Relaxed structures: I4/mmm XeF2(101) on F-43m GaN(100)

5 cells of XeF2(101) on 8 of GaN(100), with [11-1] along [001]; the film is strained by −1.2% and −2.2% in the plane and +1.9% along its normal. The learned potential PET-MAD placed the film on the substrate, for up to three pairs of terminations. DFT then relaxed up to 6 Å on each side of the interface, with the rest of the substrate held and the rest of the film rigid, and the same atoms of each slab alone.

The interface (60 F, 72 Ga, 72 N and 30 Xe atoms), relaxed in r2SCAN+rVV10:
234
Lattice="3.1795 3.1795 0 -12.7181 12.7181 0 0 0 57.6" pbc="T T F"
Ga 1.591 1.589 7.063
Ga -1.588 4.769 7.063
Ga -4.768 7.948 7.063
Ga -7.947 11.128 7.063
N -0.079 1.592 7.624
N -3.258 4.771 7.624
N 0.078 4.771 7.631
N -6.438 7.951 7.624
N -3.102 7.95 7.631
N -9.617 11.13 7.624
N -6.281 11.13 7.631
N -9.461 14.309 7.631
Ga -0.001 0.003 8.757
Ga -3.18 3.183 8.757
Ga 0.001 3.18 8.757
Ga -6.36 6.362 8.757
Ga -3.178 6.359 8.757
Ga -9.539 9.542 8.757
Ga -6.358 9.539 8.757
Ga -9.537 12.719 8.757
N -1.589 3.177 9.885
N 1.59 3.185 9.886
N -4.769 6.356 9.885
N -1.59 6.364 9.886
N -7.949 9.536 9.885
N -4.769 9.544 9.886
N -11.128 12.716 9.885
N -7.949 12.723 9.886
Ga -1.589 1.591 11.007
Ga 1.59 1.591 11.006
Ga -4.769 4.77 11.007
Ga -1.589 4.771 11.006
Ga -7.948 7.95 11.007
Ga -4.769 7.95 11.006
Ga -11.127 11.129 11.007
Ga -7.948 11.13 11.006
N 0 1.59 12.126
N -3.179 4.769 12.126
N 0 4.769 12.126
N -6.359 7.949 12.126
N -3.179 7.949 12.126
N -9.539 11.128 12.126
N -6.359 11.128 12.126
N -9.539 14.308 12.126
Ga 0 0 13.25
Ga -3.18 3.179 13.25
Ga 0 3.179 13.25
Ga -6.359 6.359 13.25
Ga -3.179 6.359 13.25
Ga -9.539 9.539 13.25
Ga -6.359 9.539 13.25
Ga -9.539 12.718 13.25
N -1.59 3.179 14.374
N 1.59 3.18 14.374
N -4.769 6.359 14.374
N -1.59 6.359 14.374
N -7.949 9.539 14.374
N -4.769 9.539 14.374
N -11.128 12.718 14.374
N -7.949 12.718 14.374
Ga -1.59 1.59 15.498
Ga 1.59 1.59 15.498
Ga -4.769 4.769 15.498
Ga -1.59 4.769 15.498
Ga -7.949 7.949 15.498
Ga -4.769 7.949 15.498
Ga -11.128 11.128 15.498
Ga -7.949 11.128 15.498
N 0 1.59 16.623
N -3.179 4.769 16.623
N 0 4.769 16.623
N -6.359 7.949 16.623
N -3.179 7.949 16.623
N -9.539 11.128 16.623
N -6.359 11.128 16.623
N -9.539 14.308 16.623
Ga 0 0 17.747
Ga -3.179 3.179 17.747
Ga 0 3.179 17.747
Ga -6.359 6.359 17.747
Ga -3.179 6.359 17.747
Ga -9.539 9.539 17.747
Ga -6.359 9.539 17.747
Ga -9.539 12.718 17.747
N -1.59 3.179 18.871
N 1.59 3.18 18.871
N -4.769 6.359 18.871
N -1.59 6.359 18.871
N -7.949 9.539 18.871
N -4.769 9.539 18.871
N -11.128 12.718 18.871
N -7.949 12.718 18.871
Ga -1.59 1.59 19.995
Ga 1.59 1.59 19.995
Ga -4.769 4.769 19.995
Ga -1.59 4.769 19.995
Ga -7.949 7.949 19.995
Ga -4.769 7.949 19.995
Ga -11.128 11.128 19.995
Ga -7.949 11.128 19.995
N -0.002 1.596 21.11
N -3.178 4.776 21.111
N -0.003 4.768 21.111
N -3.18 7.947 21.109
N -6.359 7.957 21.11
N -9.54 11.133 21.112
N -6.359 11.127 21.11
N -9.538 14.303 21.111
Ga -0.002 0.002 22.227
Ga -3.182 3.183 22.229
Ga -0.007 3.183 22.248
Ga -6.36 6.362 22.226
Ga -3.175 6.363 22.245
Ga -6.36 9.543 22.25
Ga -6.362 12.719 22.234
Ga -9.535 12.718 22.252
N 1.598 3.184 23.342
N -4.781 6.361 23.34
N -4.754 9.546 23.347
N -11.143 12.725 23.345
N -1.61 3.185 23.355
N -1.575 6.369 23.353
N -7.965 9.541 23.352
N -7.933 12.715 23.36
Ga 1.58 1.599 24.492
Ga -4.764 4.783 24.5
Ga -1.596 4.781 24.502
Ga 1.577 4.763 24.498
Ga -4.763 7.948 24.48
Ga -7.943 7.959 24.503
Ga -11.129 11.138 24.491
Ga -7.947 11.119 24.516
N -9.545 14.242 25.547
N -0.007 1.677 25.56
N -0.007 4.684 25.574
N -3.181 4.886 25.58
N -3.181 7.881 25.556
N -6.351 8.034 25.562
N -6.358 11.006 25.573
N -9.548 11.23 25.567
Ga -0.103 3.177 26.643
Ga -9.524 12.742 26.629
Ga -3.157 6.393 26.658
Ga -6.159 9.514 26.66
F -5.356 9.533 28.191
F -0.424 3.151 28.345
F -3.046 6.444 28.385
F -9.412 12.818 28.351
Xe -9.062 9.517 29.144
F -6.293 7.732 30.093
F -11.896 12.243 30.07
Xe -3.386 4.584 31.079
Xe -4.722 8.396 31.133
Xe 1.147 4.043 31.159
F -1.797 6.173 31.185
Xe -10.387 12.879 31.224
F -0.431 2.441 31.287
F -3.145 9.024 32.232
F -8.845 13.515 32.357
F -5.146 10.458 33.745
F 1.815 2.132 33.837
F -2.615 2.778 33.8
F -3.865 6.603 33.752
F -9.581 11.041 33.75
Xe -0.977 3.338 34.82
Xe -2.241 7.167 34.788
Xe -6.695 7.794 34.8
Xe -7.961 11.61 34.794
Xe -9.251 15.408 34.839
F 0.658 3.891 35.853
F -3.793 4.527 35.853
F -5.065 8.342 35.853
F -6.337 12.158 35.853
F -10.788 12.794 35.853
F -0.11 1.484 37.377
F -1.381 5.3 37.377
F -5.833 5.936 37.377
F -7.105 9.751 37.377
F -8.376 13.566 37.377
Xe 1.528 2.046 38.421
Xe 0.256 5.861 38.421
Xe -4.195 6.497 38.421
Xe -5.467 10.313 38.421
Xe -9.918 10.949 38.421
F -1.288 3.242 39.469
F -2.56 7.058 39.469
F -7.011 7.694 39.469
F -8.283 11.509 39.469
F -9.555 15.324 39.469
F 1.123 4.015 40.992
F -3.328 4.651 40.992
F -4.6 8.466 40.992
F -9.051 9.102 40.992
F -10.323 12.918 40.992
Xe -0.419 1.397 42.037
Xe -1.69 5.213 42.037
Xe -2.962 9.028 42.037
Xe -7.414 9.664 42.037
Xe -8.685 13.479 42.037
F 1.217 1.957 43.085
F -0.055 5.773 43.085
F -4.506 6.409 43.085
F -5.778 10.224 43.085
F -10.23 10.86 43.085
F -0.823 3.366 44.608
F -2.095 7.182 44.608
F -6.546 7.817 44.608
F -7.818 11.633 44.608
F -9.09 15.448 44.608
Xe 0.8 3.905 45.692
Xe -3.652 4.541 45.692
Xe -4.923 8.356 45.692
Xe -6.195 12.172 45.692
Xe -10.646 12.808 45.692
F -0.759 1.265 46.784
F -2.031 5.081 46.784
F -3.303 8.896 46.784
F -7.754 9.532 46.784
F -9.026 13.347 46.784
F 1.546 2.028 48.306
F 0.274 5.844 48.306
F -4.178 6.48 48.306
F -5.449 10.295 48.306
F -9.901 10.931 48.306
Xe -1.266 3.206 49.376
Xe -2.538 7.021 49.376
Xe -6.989 7.657 49.376
Xe -8.261 11.473 49.376
Xe -9.533 15.288 49.376
F 0.35 3.738 50.466
F -4.101 4.374 50.466
F -5.373 8.189 50.466
F -6.645 12.005 50.466
F -11.096 12.641 50.466

The strained slab of I4/mmm XeF2(101) alone (60 F and 30 Xe atoms), relaxed in r2SCAN+rVV10:
90
Lattice="3.1795 3.1795 0 -12.7181 12.7181 0 0 0 33.6" pbc="T T F"
F -0.562 3.482 6.642
F -1.832 7.29 6.643
F -6.277 7.939 6.641
F -7.552 11.76 6.636
F -12.004 12.388 6.639
Xe 1.069 4.021 7.675
Xe -3.384 4.658 7.68
Xe -4.649 8.48 7.68
Xe -9.102 9.12 7.673
Xe -10.371 12.928 7.672
F -0.478 1.391 8.716
F -1.745 5.204 8.719
F -3.012 9.029 8.719
F -7.467 9.671 8.71
F -8.737 13.479 8.716
F 1.879 2.171 10.287
F -2.576 2.82 10.288
F -3.842 6.626 10.281
F -5.112 10.441 10.28
F -9.572 11.087 10.289
Xe -0.952 3.364 11.347
Xe -2.223 7.177 11.343
Xe -6.673 7.803 11.346
Xe -7.944 11.616 11.348
Xe -9.216 15.436 11.345
F 0.665 3.903 12.412
F -3.786 4.539 12.412
F -5.058 8.354 12.412
F -6.33 12.17 12.412
F -10.781 12.806 12.412
F -0.103 1.496 13.935
F -1.375 5.312 13.935
F -5.826 5.948 13.935
F -7.098 9.763 13.935
F -8.37 13.578 13.935
Xe 1.535 2.058 14.98
Xe 0.263 5.873 14.98
Xe -4.189 6.509 14.98
Xe -5.46 10.325 14.98
Xe -9.912 10.961 14.98
F -1.282 3.254 16.028
F -2.553 7.069 16.028
F -7.005 7.705 16.028
F -8.276 11.521 16.028
F -9.548 15.336 16.028
F 1.13 4.027 17.551
F -3.321 4.663 17.551
F -4.593 8.478 17.551
F -9.044 9.114 17.551
F -10.316 12.93 17.551
Xe -0.412 1.409 18.596
Xe -1.684 5.224 18.596
Xe -2.956 9.04 18.596
Xe -7.407 9.676 18.596
Xe -8.679 13.491 18.596
F 1.223 1.969 19.644
F -0.049 5.785 19.644
F -4.5 6.421 19.644
F -5.772 10.236 19.644
F -10.223 10.872 19.644
F -0.817 3.378 21.167
F -2.088 7.194 21.167
F -6.54 7.829 21.167
F -7.812 11.645 21.167
F -12.263 12.281 21.167
Xe 0.807 3.917 22.251
Xe -3.645 4.553 22.251
Xe -4.917 8.368 22.251
Xe -6.189 12.184 22.251
Xe -10.64 12.82 22.251
F -0.752 1.277 23.342
F -2.024 5.093 23.342
F -3.296 8.908 23.342
F -7.747 9.544 23.342
F -9.019 13.359 23.342
F 1.552 2.04 24.865
F 0.28 5.856 24.865
F -4.171 6.492 24.865
F -5.443 10.307 24.865
F -9.894 10.943 24.865
Xe -1.26 3.218 25.935
Xe -2.531 7.033 25.935
Xe -6.983 7.669 25.935
Xe -8.255 11.485 25.935
Xe -9.526 15.3 25.935
F 0.357 3.75 27.025
F -4.095 4.386 27.025
F -5.366 8.201 27.025
F -6.638 12.017 27.025
F -11.089 12.653 27.025
